Relaxed crystal structures

PtIr2O6 (R-3m), relaxed in r2SCAN:
{"group": "R-3m", "cell": {"a": 3.122, "c": 38.94}, "sites": [["Pt", "3a", 0, 0, 0], ["Ir", "6c", 0, 0, 0.4447], ["O", "6c", 0, 0, 0.0886], ["O", "6c", 0, 0, 0.1991], ["O", "6c", 0, 0, 0.3093]]}

PtIr2O6 (Pnnm), relaxed in r2SCAN:
{"group": "Pnnm", "cell": {"a": 13.579, "b": 4.485, "c": 3.163}, "sites": [["Pt", "2a", 0, 0, 0], ["Ir", "4g", 0.332, -0.0015, 0], ["O", "4g", 0.1066, 0.3037, 0], ["O", "4g", 0.4391, 0.2944, 0], ["O", "4g", 0.23, 0.6932, 0]]}

PtIr2O6 (Pnma), relaxed in r2SCAN:
{"group": "Pnma", "cell": {"a": 28.028, "b": 3.156, "c": 4.441}, "sites": [["Pt", "4c", 0.0468, 0.25, 0.0395], ["Ir", "4c", 0.1291, 0.75, 0.5389], ["Ir", "4c", 0.2095, 0.25, 0.0403], ["O", "4c", 0.9881, 0.25, 0.7696], ["O", "4c", 0.1004, 0.25, 0.3343], ["O", "4c", 0.0759, 0.75, 0.8282], ["O", "4c", 0.1795, 0.75, 0.2362], ["O", "4c", 0.1592, 0.25, 0.7367], ["O", "4c", 0.2601, 0.25, 0.3451]]}

PtIr2O6 (Pmn21), relaxed in r2SCAN:
{"group": "Pmn2_1", "cell": {"a": 3.158, "b": 54.107, "c": 4.49}, "sites": [["Pt", "2a", 0, 0.0209, 0.0019], ["Pt", "2a", 0, 0.1047, 0.0021], ["Pt", "2a", 0, 0.8532, 0], ["Pt", "2a", 0, 0.9372, 0.0017], ["Ir", "2a", 0, 0.1889, 0.0014], ["Ir", "2a", 0, 0.2719, -0.0011], ["Ir", "2a", 0, 0.3548, -0.0012], ["Ir", "2a", 0, 0.4378, -0.0012], ["Ir", "2a", 0, 0.5207, -0.0012], ["Ir", "2a", 0, 0.6037, -0.0013], ["Ir", "2a", 0, 0.6867, -0.0013], ["Ir", "2a", 0, 0.7697, -0.0021], ["O", "2a", 0, 0.0508, 0.2643], ["O", "2a", 0, 0.9911, 0.7392], ["O", "2a", 0, 0.1345, 0.2654], ["O", "2a", 0, 0.0749, 0.7385], ["O", "2a", 0, 0.8827, 0.2685], ["O", "2a", 0, 0.825, 0.7127], ["O", "2a", 0, 0.9671, 0.2646], ["O", "2a", 0, 0.9073, 0.7396], ["O", "2a", 0, 0.2149, 0.3023], ["O", "2a", 0, 0.1611, 0.7206], ["O", "2a", 0, 0.2975, 0.3067], ["O", "2a", 0, 0.2461, 0.6915], ["O", "2a", 0, 0.3804, 0.3073], ["O", "2a", 0, 0.3292, 0.6906], ["O", "2a", 0, 0.4634, 0.3073], ["O", "2a", 0, 0.4122, 0.6902], ["O", "2a", 0, 0.5463, 0.3072], ["O", "2a", 0, 0.4952, 0.6902], ["O", "2a", 0, 0.6293, 0.3072], ["O", "2a", 0, 0.5781, 0.6903], ["O", "2a", 0, 0.7123, 0.3064], ["O", "2a", 0, 0.661, 0.6906], ["O", "2a", 0, 0.7957, 0.3014], ["O", "2a", 0, 0.7439, 0.6914]]}

PtIr2O6 (P2/m), relaxed in r2SCAN:
{"group": "P2/m", "cell": {"a": 6.346, "b": 3.16, "c": 10.163, "beta": 109.59}, "sites": [["Pt", "1a", 0, 0, 0], ["Pt", "1e", 0.5, 0.5, 0], ["Ir", "2m", 0.6663, 0, 0.334], ["Ir", "2n", 0.166, 0.5, 0.3339], ["O", "2m", 0.0892, 0, 0.2078], ["O", "2m", 0.7603, 0, 0.5384], ["O", "2m", 0.5972, 0, 0.1293], ["O", "2n", 0.2071, 0.5, 0.0312], ["O", "2n", 0.8616, 0.5, 0.3401], ["O", "2n", 0.472, 0.5, 0.3294]]}

PtIr2O6 (P21/c), relaxed in r2SCAN:
{"group": "P2_1/c", "cell": {"a": 7.791, "b": 4.465, "c": 5.53, "beta": 90.9}, "sites": [["Pt", "2a", 0, 0, 0], ["Ir", "4e", 0.3345, 0.0017, 0.3317], ["O", "4e", 0.1112, 0.2883, 0.779], ["O", "4e", 0.4386, 0.3023, 0.1235], ["O", "4e", 0.2302, 0.7003, 0.5422]]}

PtIr2O6 (Pmn21), relaxed in r2SCAN:
{"group": "Pmn2_1", "cell": {"a": 3.158, "b": 26.866, "c": 4.522}, "sites": [["Pt", "2a", 0, 0.042, 0], ["Pt", "2a", 0, 0.8742, 0.0013], ["Ir", "2a", 0, 0.2096, -0.0021], ["Ir", "2a", 0, 0.3755, -0.0031], ["Ir", "2a", 0, 0.5415, -0.0029], ["Ir", "2a", 0, 0.7076, -0.0025], ["O", "2a", 0, 0.0866, 0.3544], ["O", "2a", 0, 0.1635, 0.6619], ["O", "2a", 0, 0.2597, 0.311], ["O", "2a", 0, 0.3248, 0.6851], ["O", "2a", 0, 0.4264, 0.3072], ["O", "2a", 0, 0.4906, 0.6871], ["O", "2a", 0, 0.5924, 0.3072], ["O", "2a", 0, 0.6568, 0.6858], ["O", "2a", 0, 0.7571, 0.3146], ["O", "2a", 0, 0.8249, 0.6708], ["O", "2a", 0, 0.9179, 0.3593], ["O", "2a", 0, 0.998, 0.6417]]}
